Relaxed structures from a DFT study of Al at the coincidence interface of Rh(111) with β-Si3N4(0001)

They can include metastable forms and reference structures, such as a clean host or a free molecule. Learned potentials proposed many of the starting structures, and made any amorphous part.

A periodic cell (AlN96Rh124Si72), relaxed in r2SCAN with the first 67 atoms held:
293
Lattice="13.4368 0 0 -6.7184 11.6366 0 0 0 22.7301" pbc="T T T"
Rh 10.272 2.327 1.402
Rh 6.217 4.758 1.366
Rh -0.51 6.887 1.366
Rh 3.595 9.337 1.402
Rh -5.709 11.634 1.366
Rh -0.433 11.614 1.402
Rh -0.466 2.345 1.535
Rh 4.921 2.306 1.535
Rh 8.904 4.659 1.485
Rh 2.261 6.991 1.535
Rh -1.768 9.264 1.485
Rh 6.298 9.356 1.485
Rh 11.728 0.051 1.618
Rh 7.529 2.377 1.618
Rh 0.896 9.215 1.618
Rh 3.647 0.031 1.661
Rh 8.957 0.002 1.681
Rh 2.267 2.318 1.717
Rh -1.8 4.586 1.661
Rh 0.871 4.637 1.717
Rh 3.578 4.687 1.717
Rh -3.114 6.835 1.651
Rh 4.869 7.025 1.661
Rh 7.474 7.039 1.651
Rh -4.362 9.404 1.651
N 11.208 1.064 20.898
N 2.041 1.397 20.892
N 6.912 1.42 20.898
N 4.489 4.951 20.892
N 0.186 5.294 20.892
N 8.804 5.269 20.897
N -2.246 8.872 20.897
N 6.876 9.138 20.897
N 2.033 9.158 20.898
Si 5.164 1.6 20.961
Si -1.199 2.488 20.961
Si 9.484 3.67 20.998
Si -1.53 5.523 21.014
Si 5.545 6.323 21.014
Si 2.751 7.554 20.961
Si 5.152 9.348 20.998
Si -1.201 10.26 20.998
Si -4.018 11.432 21.014
N -2.229 3.908 21.07
N 4.496 7.736 21.07
N -2.269 11.634 21.07
N 2.239 3.881 22.198
N 8.957 0.002 22.286
Si 10.708 0.246 22.33
Si 7.87 1.396 22.33
Si 1.521 2.25 22.301
N -0.155 2.424 22.279
N 4.697 2.535 22.279
Si 4.01 4.075 22.301
Si 1.185 5.318 22.301
N 2.175 6.682 22.279
N -4.48 7.76 22.282
Si 1.574 10 22.33
N 9.006 2.753 22.417
Si 8.342 6.039 22.371
N 6.59 6.101 22.415
N -1.86 6.539 22.415
Si -2.683 8.087 22.371
Si 7.775 9.152 22.371
N 4.597 10.22 22.417
N -0.169 10.305 22.417
N -4.733 10.638 22.415
Rh 6.284 1.54 3.696
Rh 11.618 1.555 3.688
Rh 8.928 6.186 3.745
Rh -3.099 8.521 3.743
Rh 2.249 8.561 3.692
Rh 0.884 1.535 3.761
Rh 3.629 1.558 3.822
Rh 8.954 1.57 3.795
Rh -0.469 3.841 3.828
Rh 4.949 3.883 3.764
Rh 7.604 3.895 3.813
Rh 10.3 3.86 3.803
Rh -1.78 6.195 3.792
Rh 0.883 6.228 3.761
Rh 3.56 6.249 3.825
Rh 6.253 6.203 3.789
Rh -0.448 8.523 3.806
Rh 4.908 8.553 3.792
Rh 7.608 8.574 3.751
Rh -4.474 10.88 3.79
Rh -1.775 10.871 3.805
Rh 0.882 10.861 3.795
Rh 3.595 10.862 3.803
Rh 6.285 10.869 3.803
Rh 2.24 3.88 3.876
Rh 2.223 0.792 5.949
Rh -4.476 7.761 5.873
Rh 4.956 0.793 5.985
Rh 7.624 0.795 5.955
Rh 10.31 0.77 5.959
Rh 12.974 0.782 5.971
Rh 0.876 3.109 6.013
Rh 3.594 3.087 6.015
Rh 6.278 3.093 5.983
Rh 8.967 3.117 5.991
Rh 11.643 3.08 5.993
Rh -3.139 5.437 5.966
Rh -0.426 5.442 5.954
Rh 4.925 5.418 5.954
Rh 7.608 5.437 5.967
Rh 2.254 5.453 6.01
Rh -1.784 7.757 5.966
Rh 0.906 7.774 5.979
Rh 3.566 7.782 5.984
Rh 6.276 7.772 5.957
Rh -5.822 10.094 5.973
Rh -3.13 10.084 5.955
Rh -0.456 10.093 5.987
Rh 2.221 10.088 5.955
Rh 4.927 10.081 5.979
Rh 0.879 0.01 8.127
Rh 3.561 0.033 8.087
Rh 8.963 0.008 8.134
Rh 6.279 4.637 8.136
Rh -1.75 4.672 8.1
Rh -3.176 7.012 8.134
Rh -0.429 7.002 8.132
Rh 4.922 6.952 8.097
Rh 7.655 7.004 8.104
Rh -4.479 9.268 8.125
Rh 6.274 0.052 8.157
Rh 2.231 2.326 8.167
Rh 10.336 2.313 8.155
Rh 7.653 2.383 8.199
Rh 0.904 4.67 8.163
Rh 3.594 4.651 8.161
Rh 8.995 4.675 8.181
Rh -1.822 9.34 8.174
Rh 0.84 9.327 8.186
Rh 3.55 9.3 8.153
Rh 6.281 9.258 8.202
Rh 4.954 11.586 8.188
Rh -0.425 2.326 8.271
Rh 4.926 2.351 8.275
Rh 2.231 6.973 8.268
Rh -1.823 6.28 10.189
Rh 6.331 6.25 10.186
Rh -4.525 10.802 10.173
Rh 9.005 1.572 10.33
Rh 10.483 3.842 10.299
Rh 2.244 3.879 10.294
Rh 4.788 8.412 10.285
Rh 3.569 10.825 10.321
Rh 0.871 10.914 10.32
Rh -1.847 11.022 10.293
Rh 11.638 1.425 10.361
Rh 6.402 1.635 10.369
Rh -3.144 8.567 10.448
Rh -0.489 8.585 10.427
Rh 2.104 8.622 10.366
Rh 6.266 10.772 10.394
Rh 0.943 1.458 10.512
Rh 3.567 1.713 10.517
Rh -0.287 3.828 10.519
Rh 4.986 3.955 10.511
Rh 7.688 3.95 10.476
Rh 3.474 6.1 10.515
Rh 0.814 6.214 10.507
Rh 8.995 6.232 10.45
Al 7.626 8.492 10.641
N 2.079 1.35 12.281
Si 9.313 3.684 12.329
N 4.49 4.994 12.277
N 0.143 5.267 12.275
N 8.627 5.268 12.275
Si -1.581 5.554 12.315
Si 5.594 6.348 12.315
N -2.204 8.716 12.301
N 6.988 9.194 12.32
Si 5.288 9.474 12.326
Si -1.15 10.072 12.328
Si -4.026 11.348 12.316
N 11.233 1.208 12.389
N 6.769 1.356 12.39
Si 5.078 1.543 12.373
Si -1.19 2.575 12.37
N 11.08 3.945 12.385
Si 2.825 7.498 12.368
N 4.59 7.825 12.386
N 2.139 9.052 12.39
N -2.245 11.486 12.384
N 2.237 3.87 13.583
N 2.239 11.629 13.614
Si 10.701 0.234 13.673
Si 7.877 1.379 13.677
Si 1.559 2.268 13.677
Si 3.963 4.084 13.675
Si 1.192 5.261 13.675
Si 8.225 6.15 13.711
N 8.951 7.739 13.68
Si -2.749 7.916 13.721
Si 7.938 9.163 13.746
Si 1.573 10.002 13.675
N 4.745 10.288 13.748
N -0.173 2.502 13.772
N 4.632 2.468 13.77
N 8.876 2.823 13.754
N -2.035 6.342 13.786
N 6.508 6.332 13.784
N 2.256 6.647 13.769
N -0.177 10.142 13.75
N -4.488 10.567 13.792
N 4.482 4.904 15.149
N 0.222 5.303 15.15
N 11.197 1.036 15.167
N 2.008 1.411 15.152
N 6.933 1.413 15.169
Si 5.191 1.608 15.187
Si -1.201 2.447 15.186
Si 9.433 3.678 15.178
N 11.19 3.862 15.156
N 8.72 5.286 15.163
Si -1.53 5.47 15.195
Si 5.503 6.338 15.194
Si 2.721 7.564 15.184
N 4.47 7.763 15.155
N -2.236 8.781 15.167
N 2.02 9.17 15.167
N 6.938 9.181 15.185
Si 5.19 9.377 15.178
Si -1.194 10.2 15.175
Si -3.981 11.446 15.197
N -2.23 11.631 15.156
Si 10.701 0.189 16.598
Si 7.916 1.412 16.599
Si 1.529 2.264 16.595
N -0.222 2.438 16.622
N 4.712 2.463 16.622
N 8.94 2.845 16.627
N 2.237 3.875 16.579
Si 3.986 4.066 16.594
Si 1.197 5.294 16.594
Si 8.245 6.143 16.606
N -2.006 6.336 16.634
N 6.491 6.318 16.633
N 2.223 6.724 16.622
N 8.956 7.753 16.61
Si -2.732 7.943 16.611
Si 7.918 9.173 16.621
Si 1.531 10.024 16.597
N -0.223 10.193 16.624
N 4.712 10.223 16.626
N -4.491 10.605 16.639
N 2.237 11.633 16.591
N 11.21 1.024 18.045
N 2.001 1.407 18.042
N 6.941 1.437 18.047
N 4.496 4.906 18.039
N 0.218 5.318 18.041
N 8.721 5.286 18.05
N 1.999 9.17 18.045
Si 5.187 1.607 18.063
Si -1.203 2.458 18.062
Si 9.449 3.684 18.074
N 11.195 3.879 18.087
Si -1.534 5.49 18.087
Si 5.521 6.337 18.085
Si 2.73 7.566 18.062
N 4.479 7.755 18.087
N -2.224 8.786 18.051
N 6.935 9.194 18.058
Si 5.183 9.365 18.075
Si -1.201 10.218 18.073
Si -3.991 11.441 18.088
N -2.242 11.634 18.088
N 8.957 0 19.508
Si 10.705 0.183 19.481
Si 7.924 1.423 19.481
Si 1.523 2.268 19.476
N -0.226 2.451 19.494
N 4.707 2.459 19.494
N 8.961 2.843 19.525
N 2.238 3.879 19.491
Si 3.991 4.066 19.476
Si 1.2 5.304 19.476
Si 8.257 6.144 19.492
N 6.507 6.317 19.532
N -2.008 6.357 19.533
N 2.234 6.727 19.495
N -4.48 7.758 19.516
Si -2.733 7.958 19.494
Si 7.91 9.17 19.497
Si 1.522 10.031 19.48
N -0.225 10.219 19.524
N 4.697 10.212 19.524
N -4.502 10.599 19.535

A periodic cell (AlN96Rh124Si72), relaxed in r2SCAN with the first 67 atoms held:
293
Lattice="13.4368 0 0 -6.7184 11.6366 0 0 0 22.7301" pbc="T T T"
Rh 10.272 2.327 1.402
Rh 6.217 4.758 1.366
Rh -0.51 6.887 1.366
Rh 3.595 9.337 1.402
Rh -5.709 11.634 1.366
Rh -0.433 11.614 1.402
Rh -0.466 2.345 1.535
Rh 4.921 2.306 1.535
Rh 8.904 4.659 1.485
Rh 2.261 6.991 1.535
Rh -1.768 9.264 1.485
Rh 6.298 9.356 1.485
Rh 11.728 0.051 1.618
Rh 7.529 2.377 1.618
Rh 0.896 9.215 1.618
Rh 3.647 0.031 1.661
Rh 8.957 0.002 1.681
Rh 2.267 2.318 1.717
Rh -1.8 4.586 1.661
Rh 0.871 4.637 1.717
Rh 3.578 4.687 1.717
Rh -3.114 6.835 1.651
Rh 4.869 7.025 1.661
Rh 7.474 7.039 1.651
Rh -4.362 9.404 1.651
N 11.208 1.064 20.898
N 2.041 1.397 20.892
N 6.912 1.42 20.898
N 4.489 4.951 20.892
N 0.186 5.294 20.892
N 8.804 5.269 20.897
N -2.246 8.872 20.897
N 6.876 9.138 20.897
N 2.033 9.158 20.898
Si 5.164 1.6 20.961
Si -1.199 2.488 20.961
Si 9.484 3.67 20.998
Si -1.53 5.523 21.014
Si 5.545 6.323 21.014
Si 2.751 7.554 20.961
Si 5.152 9.348 20.998
Si -1.201 10.26 20.998
Si -4.018 11.432 21.014
N -2.229 3.908 21.07
N 4.496 7.736 21.07
N -2.269 11.634 21.07
N 2.239 3.881 22.198
N 8.957 0.002 22.286
Si 10.708 0.246 22.33
Si 7.87 1.396 22.33
Si 1.521 2.25 22.301
N -0.155 2.424 22.279
N 4.697 2.535 22.279
Si 4.01 4.075 22.301
Si 1.185 5.318 22.301
N 2.175 6.682 22.279
N -4.48 7.76 22.282
Si 1.574 10 22.33
N 9.006 2.753 22.417
Si 8.342 6.039 22.371
N 6.59 6.101 22.415
N -1.86 6.539 22.415
Si -2.683 8.087 22.371
Si 7.775 9.152 22.371
N 4.597 10.22 22.417
N -0.169 10.305 22.417
N -4.733 10.638 22.415
Rh 6.284 1.53 3.692
Rh 11.613 1.546 3.69
Rh 8.924 6.181 3.745
Rh -3.105 8.516 3.749
Rh 2.247 8.554 3.69
Rh 0.878 1.529 3.766
Rh 3.627 1.55 3.824
Rh 8.951 1.56 3.798
Rh -0.476 3.834 3.822
Rh 4.947 3.876 3.762
Rh 7.6 3.886 3.805
Rh 10.294 3.854 3.801
Rh -1.783 6.189 3.79
Rh 0.879 6.223 3.764
Rh 3.558 6.243 3.822
Rh 6.251 6.2 3.791
Rh -0.453 8.519 3.805
Rh 4.902 8.545 3.803
Rh 7.606 8.567 3.754
Rh -4.478 10.874 3.791
Rh -1.774 10.866 3.803
Rh 0.881 10.85 3.797
Rh 3.588 10.854 3.803
Rh 6.277 10.859 3.81
Rh 2.237 3.874 3.87
Rh 2.219 0.783 5.947
Rh 8.954 7.756 5.877
Rh 4.948 0.783 5.989
Rh 7.616 0.783 5.958
Rh 10.302 0.758 5.958
Rh 12.965 0.773 5.985
Rh 0.869 3.092 5.995
Rh 3.586 3.08 6.009
Rh 6.272 3.084 5.981
Rh 8.959 3.108 5.989
Rh 11.637 3.07 5.987
Rh -0.43 5.431 5.953
Rh 2.246 5.441 6.007
Rh 4.918 5.406 5.952
Rh 7.601 5.423 5.963
Rh 10.294 5.427 5.962
Rh -1.79 7.748 5.959
Rh 0.892 7.762 5.982
Rh 3.556 7.768 5.988
Rh 6.271 7.763 5.957
Rh -5.826 10.092 5.971
Rh -3.138 10.076 5.963
Rh -0.465 10.079 5.996
Rh 2.215 10.075 5.961
Rh 4.925 10.072 5.994
Rh 0.865 0.011 8.134
Rh 3.543 0.021 8.094
Rh 6.268 4.624 8.136
Rh -1.758 4.658 8.093
Rh 4.923 6.939 8.096
Rh -3.185 7.007 8.109
Rh 7.649 7.003 8.12
Rh -4.487 9.263 8.136
Rh 2.233 11.62 8.145
Rh 6.266 0.034 8.161
Rh 2.22 2.315 8.152
Rh 10.325 2.29 8.157
Rh 7.641 2.362 8.189
Rh 3.585 4.649 8.168
Rh 0.901 4.673 8.171
Rh 8.99 4.664 8.176
Rh -0.428 6.982 8.152
Rh 2.231 6.97 8.238
Rh -1.834 9.323 8.178
Rh 0.826 9.306 8.209
Rh 3.545 9.28 8.16
Rh 6.258 9.262 8.183
Rh 4.938 11.571 8.198
Rh -0.436 2.321 8.27
Rh 4.914 2.342 8.268
Rh -1.855 6.223 10.174
Rh 6.352 6.192 10.178
Rh -4.526 10.805 10.185
Rh 8.989 1.538 10.32
Rh 2.237 3.831 10.277
Rh 10.46 3.816 10.291
Rh 4.788 8.366 10.296
Rh 0.833 10.873 10.344
Rh -1.867 11.03 10.294
Rh 11.608 1.378 10.364
Rh 6.389 1.623 10.364
Rh 2.07 8.569 10.38
Rh 3.548 10.788 10.351
Rh 6.256 10.77 10.45
Rh 0.92 1.473 10.53
Rh 3.551 1.695 10.504
Rh -0.315 3.856 10.452
Rh 7.679 3.906 10.45
Rh 4.953 3.979 10.499
Rh 8.973 6.21 10.454
Rh -3.163 8.549 10.451
Rh -0.551 8.538 10.476
Rh 7.585 8.495 10.466
Rh 3.292 6.101 10.554
Al 0.756 6.216 10.606
N 2.087 1.372 12.283
Si 9.339 3.703 12.33
N 4.472 5.017 12.273
N 8.659 5.282 12.288
N 0.185 5.378 12.291
Si -1.551 5.56 12.313
Si 5.611 6.341 12.307
N -2.113 8.71 12.26
N 6.982 9.284 12.28
Si 5.27 9.494 12.321
Si -1.101 10.116 12.322
Si -4.013 11.376 12.314
N 11.263 1.212 12.392
N 6.777 1.375 12.39
Si 5.085 1.563 12.368
Si -1.154 2.573 12.35
N 11.116 3.945 12.374
Si 2.877 7.53 12.408
N 4.629 7.83 12.388
N 2.196 9.091 12.398
N -2.23 11.5 12.384
N 8.972 0.015 13.619
N 2.244 3.893 13.595
N -4.459 7.768 13.648
Si 10.714 0.251 13.677
Si 7.888 1.398 13.675
Si 1.572 2.29 13.681
Si 3.971 4.102 13.675
Si 1.204 5.291 13.694
Si 8.25 6.175 13.707
Si -2.715 7.93 13.695
Si 7.957 9.187 13.706
Si 1.599 10.023 13.685
N -0.158 2.52 13.769
N 4.638 2.484 13.767
N 8.894 2.838 13.751
N -2.029 6.348 13.78
N 6.528 6.343 13.778
N 2.274 6.677 13.79
N -0.152 10.161 13.758
N 4.745 10.299 13.752
N -4.468 10.585 13.783
N 4.496 4.917 15.149
N 4.501 0.007 15.153
N 11.211 1.051 15.168
N 2.02 1.425 15.153
N 6.944 1.431 15.166
Si 5.201 1.623 15.183
Si -1.189 2.464 15.181
Si 9.445 3.694 15.176
N -2.236 3.877 15.154
N 0.231 5.322 15.16
N 8.736 5.306 15.162
Si -1.522 5.485 15.194
Si 5.52 6.349 15.191
Si 2.738 7.584 15.203
N 4.488 7.777 15.159
N -2.217 8.792 15.152
N 2.038 9.189 15.178
N 6.956 9.194 15.156
Si 5.207 9.389 15.174
Si -1.179 10.214 15.175
Si -3.968 11.46 15.194
N 8.966 0.01 16.593
Si 10.713 0.2 16.597
Si 7.925 1.425 16.598
Si 1.537 2.275 16.596
N -0.213 2.45 16.621
N 4.719 2.473 16.62
N 8.948 2.859 16.623
N 2.246 3.887 16.582
Si 3.996 4.077 16.593
Si 1.206 5.306 16.602
Si 8.256 6.155 16.606
N -2 6.348 16.632
N 6.502 6.329 16.633
N 2.233 6.735 16.631
N -4.471 7.764 16.598
Si -2.723 7.955 16.599
Si 7.927 9.183 16.604
Si 1.541 10.039 16.605
N -0.214 10.204 16.627
N 4.727 10.234 16.623
N -4.481 10.615 16.632
N 11.217 1.032 18.046
N 2.005 1.413 18.041
N 6.946 1.445 18.044
N 4.503 4.913 18.04
N 0.222 5.326 18.043
N 8.727 5.295 18.049
N -2.22 8.793 18.046
N 2.007 9.179 18.05
N 6.943 9.2 18.046
N 4.481 0.004 18.086
Si 5.192 1.614 18.061
Si -1.197 2.466 18.061
Si 9.455 3.693 18.073
N -2.236 3.887 18.086
Si -1.53 5.499 18.085
Si 5.528 6.344 18.085
Si 2.737 7.575 18.069
N 4.486 7.763 18.088
Si 5.192 9.373 18.072
Si -1.196 10.225 18.073
Si -3.987 11.447 18.086
N 8.959 0.004 19.509
Si 10.709 0.186 19.479
Si 7.926 1.427 19.48
Si 1.525 2.271 19.477
N -0.224 2.455 19.495
N 4.71 2.462 19.493
N 8.964 2.847 19.523
N 2.241 3.882 19.491
Si 3.995 4.069 19.475
Si 1.203 5.307 19.478
Si 8.26 6.148 19.493
N 6.511 6.321 19.534
N -2.006 6.361 19.532
N 2.237 6.73 19.496
N -4.478 7.761 19.512
Si -2.73 7.963 19.49
Si 7.911 9.174 19.492
Si 1.525 10.036 19.483
N -0.224 10.222 19.525
N 4.702 10.215 19.523
N -4.5 10.602 19.532

A periodic cell (AlN96Rh124Si72), relaxed in r2SCAN with the first 67 atoms held:
293
Lattice="13.4368 0 0 -6.7184 11.6366 0 0 0 22.7301" pbc="T T T"
Rh 10.272 2.327 1.402
Rh 6.217 4.758 1.366
Rh -0.51 6.887 1.366
Rh 3.595 9.337 1.402
Rh -5.709 11.634 1.366
Rh -0.433 11.614 1.402
Rh -0.466 2.345 1.535
Rh 4.921 2.306 1.535
Rh 8.904 4.659 1.485
Rh 2.261 6.991 1.535
Rh -1.768 9.264 1.485
Rh 6.298 9.356 1.485
Rh 11.728 0.051 1.618
Rh 7.529 2.377 1.618
Rh 0.896 9.215 1.618
Rh 3.647 0.031 1.661
Rh 8.957 0.002 1.681
Rh 2.267 2.318 1.717
Rh -1.8 4.586 1.661
Rh 0.871 4.637 1.717
Rh 3.578 4.687 1.717
Rh -3.114 6.835 1.651
Rh 4.869 7.025 1.661
Rh 7.474 7.039 1.651
Rh -4.362 9.404 1.651
N 11.208 1.064 20.898
N 2.041 1.397 20.892
N 6.912 1.42 20.898
N 4.489 4.951 20.892
N 0.186 5.294 20.892
N 8.804 5.269 20.897
N -2.246 8.872 20.897
N 6.876 9.138 20.897
N 2.033 9.158 20.898
Si 5.164 1.6 20.961
Si -1.199 2.488 20.961
Si 9.484 3.67 20.998
Si -1.53 5.523 21.014
Si 5.545 6.323 21.014
Si 2.751 7.554 20.961
Si 5.152 9.348 20.998
Si -1.201 10.26 20.998
Si -4.018 11.432 21.014
N -2.229 3.908 21.07
N 4.496 7.736 21.07
N -2.269 11.634 21.07
N 2.239 3.881 22.198
N 8.957 0.002 22.286
Si 10.708 0.246 22.33
Si 7.87 1.396 22.33
Si 1.521 2.25 22.301
N -0.155 2.424 22.279
N 4.697 2.535 22.279
Si 4.01 4.075 22.301
Si 1.185 5.318 22.301
N 2.175 6.682 22.279
N -4.48 7.76 22.282
Si 1.574 10 22.33
N 9.006 2.753 22.417
Si 8.342 6.039 22.371
N 6.59 6.101 22.415
N -1.86 6.539 22.415
Si -2.683 8.087 22.371
Si 7.775 9.152 22.371
N 4.597 10.22 22.417
N -0.169 10.305 22.417
N -4.733 10.638 22.415
Rh 6.285 1.532 3.691
Rh 11.617 1.553 3.688
Rh 8.926 6.186 3.749
Rh -3.103 8.52 3.748
Rh 2.251 8.559 3.691
Rh 7.608 8.573 3.748
Rh 0.88 1.533 3.759
Rh 3.631 1.557 3.82
Rh 8.955 1.564 3.798
Rh -0.469 3.836 3.825
Rh 4.949 3.878 3.76
Rh 7.603 3.886 3.808
Rh 10.295 3.857 3.803
Rh -1.779 6.191 3.793
Rh 0.883 6.227 3.757
Rh 3.555 6.247 3.822
Rh 6.249 6.203 3.795
Rh -0.448 8.523 3.809
Rh 4.908 8.553 3.796
Rh -4.473 10.882 3.795
Rh -1.77 10.869 3.803
Rh 0.884 10.855 3.798
Rh 3.593 10.859 3.803
Rh 6.28 10.867 3.811
Rh 2.239 3.878 3.881
Rh 2.224 0.776 5.929
Rh -0.444 5.445 5.93
Rh 4.935 5.42 5.931
Rh 8.955 7.759 5.883
Rh 4.949 0.792 5.987
Rh 7.62 0.789 5.957
Rh 10.307 0.766 5.958
Rh 12.975 0.781 5.978
Rh 0.875 3.107 6.025
Rh 3.588 3.085 6.025
Rh 6.273 3.091 5.981
Rh 8.965 3.113 5.995
Rh 11.645 3.077 5.992
Rh 2.251 5.445 6.021
Rh 7.606 5.428 5.965
Rh 10.29 5.433 5.962
Rh -1.788 7.755 5.965
Rh 0.902 7.766 5.98
Rh 3.56 7.771 5.989
Rh 6.274 7.767 5.959
Rh -5.822 10.092 5.969
Rh -3.133 10.078 5.963
Rh -0.461 10.087 5.995
Rh 2.222 10.083 5.958
Rh 4.929 10.075 5.996
Rh 0.873 0.008 8.134
Rh 3.551 0.029 8.096
Rh 8.957 0 8.133
Rh 6.273 4.63 8.135
Rh -1.751 4.667 8.1
Rh 4.917 6.942 8.097
Rh -3.178 7.002 8.131
Rh -0.433 6.996 8.134
Rh 7.65 7.006 8.127
Rh -4.478 9.265 8.133
Rh 6.271 0.043 8.157
Rh 2.228 2.313 8.165
Rh 10.337 2.307 8.16
Rh 7.645 2.37 8.194
Rh 0.889 4.67 8.162
Rh 3.598 4.653 8.161
Rh 8.989 4.674 8.177
Rh -1.827 9.327 8.177
Rh 0.838 9.313 8.195
Rh 3.544 9.286 8.158
Rh 6.269 9.271 8.178
Rh 4.948 11.587 8.193
Rh -0.426 2.326 8.283
Rh 4.915 2.344 8.285
Rh 2.227 6.963 8.281
Al 2.239 3.877 10.22
Rh 6.333 6.202 10.179
Rh -1.823 6.263 10.181
Rh -4.511 10.812 10.178
Rh 9.002 1.552 10.325
Rh 10.465 3.842 10.289
Rh 4.814 8.408 10.29
Rh 3.562 10.82 10.327
Rh 0.872 10.898 10.325
Rh -1.842 11.017 10.289
Rh 11.639 1.414 10.368
Rh 6.393 1.617 10.371
Rh 2.121 8.6 10.368
Rh 6.256 10.775 10.448
Rh 0.903 1.453 10.511
Rh 5.006 3.933 10.509
Rh 7.694 3.909 10.456
Rh 0.807 6.242 10.506
Rh 8.989 6.214 10.463
Rh 7.599 8.499 10.471
Rh -3.159 8.557 10.47
Rh -0.516 8.588 10.45
Rh 3.496 1.752 10.551
Rh -0.228 3.849 10.554
Rh 3.449 6.028 10.554
N 2.089 1.367 12.276
Si 9.315 3.69 12.327
N 4.485 5.003 12.274
N 0.141 5.26 12.274
N 8.643 5.277 12.287
Si -1.585 5.553 12.312
Si 5.603 6.349 12.311
N -2.178 8.724 12.291
N 6.969 9.265 12.29
Si 5.258 9.481 12.327
Si -1.137 10.098 12.328
Si -4.019 11.363 12.313
N 11.237 1.212 12.392
N 6.767 1.365 12.393
Si 5.077 1.565 12.37
Si -1.181 2.575 12.37
N 11.084 3.944 12.379
Si 2.822 7.492 12.37
N 4.593 7.822 12.378
N 2.152 9.057 12.392
N -2.241 11.502 12.379
N 8.958 -0.001 13.614
N 2.239 3.877 13.589
Si 10.699 0.242 13.676
Si 7.877 1.385 13.677
Si 1.562 2.277 13.68
Si 3.963 4.092 13.679
Si 1.191 5.264 13.679
Si 8.234 6.165 13.711
N 8.957 7.756 13.667
Si -2.741 7.925 13.713
Si 7.942 9.177 13.714
Si 1.579 10.007 13.676
N -0.17 2.502 13.776
N 4.634 2.479 13.775
N 8.878 2.829 13.753
N -2.034 6.348 13.781
N 6.515 6.342 13.78
N 2.252 6.652 13.775
N -0.171 10.151 13.753
N 4.73 10.29 13.753
N -4.483 10.578 13.783
N 4.491 -0.001 15.154
N 11.198 1.042 15.169
N 2.011 1.416 15.152
N 6.935 1.419 15.169
Si 5.194 1.614 15.187
Si -1.2 2.452 15.187
Si 9.434 3.684 15.176
N 11.191 3.868 15.154
N 4.484 4.912 15.15
N 0.221 5.307 15.151
N 8.725 5.295 15.162
Si -1.531 5.476 15.193
Si 5.507 6.344 15.192
Si 2.722 7.57 15.187
N 4.472 7.768 15.153
N -2.231 8.786 15.163
N 2.021 9.175 15.169
N 6.942 9.189 15.163
Si 5.192 9.381 15.176
Si -1.191 10.206 15.176
Si -3.978 11.451 15.194
N 8.957 0 16.592
Si 10.703 0.192 16.599
Si 7.918 1.416 16.599
Si 1.53 2.268 16.595
N -0.221 2.442 16.623
N 4.713 2.468 16.623
N 8.941 2.85 16.625
N 2.239 3.879 16.58
Si 3.988 4.071 16.595
Si 1.198 5.298 16.595
Si 8.248 6.148 16.606
N -2.006 6.341 16.633
N 6.493 6.323 16.632
N 2.224 6.728 16.623
N -4.48 7.758 16.604
Si -2.731 7.948 16.607
Si 7.918 9.177 16.607
Si 1.532 10.029 16.599
N -0.221 10.197 16.625
N 4.715 10.226 16.625
N -4.49 10.608 16.633
N 11.211 1.027 18.046
N 2.001 1.409 18.041
N 6.942 1.44 18.046
N 4.497 4.909 18.04
N 0.218 5.321 18.041
N 8.722 5.29 18.049
N -2.224 8.789 18.049
N 2 9.172 18.046
N 6.937 9.197 18.05
N 4.477 -0.001 18.086
Si 5.188 1.609 18.063
Si -1.202 2.461 18.063
Si 9.45 3.688 18.074
N -2.241 3.881 18.086
Si -1.534 5.493 18.086
Si 5.523 6.34 18.085
Si 2.73 7.569 18.063
N 4.48 7.758 18.086
Si 5.185 9.367 18.074
Si -1.2 10.22 18.073
Si -3.991 11.442 18.086
N 8.957 0.001 19.509
Si 10.706 0.184 19.481
Si 7.925 1.425 19.481
Si 1.524 2.269 19.476
N -0.226 2.452 19.495
N 4.708 2.46 19.494
N 8.962 2.844 19.524
N 2.239 3.88 19.49
Si 3.992 4.067 19.476
Si 1.2 5.305 19.476
Si 8.258 6.146 19.492
N 6.508 6.319 19.532
N -2.008 6.358 19.532
N 2.234 6.728 19.495
N -4.48 7.759 19.511
Si -2.733 7.96 19.493
Si 7.909 9.171 19.493
Si 1.523 10.032 19.481
N -0.225 10.22 19.524
N 4.698 10.213 19.524
N -4.503 10.6 19.533
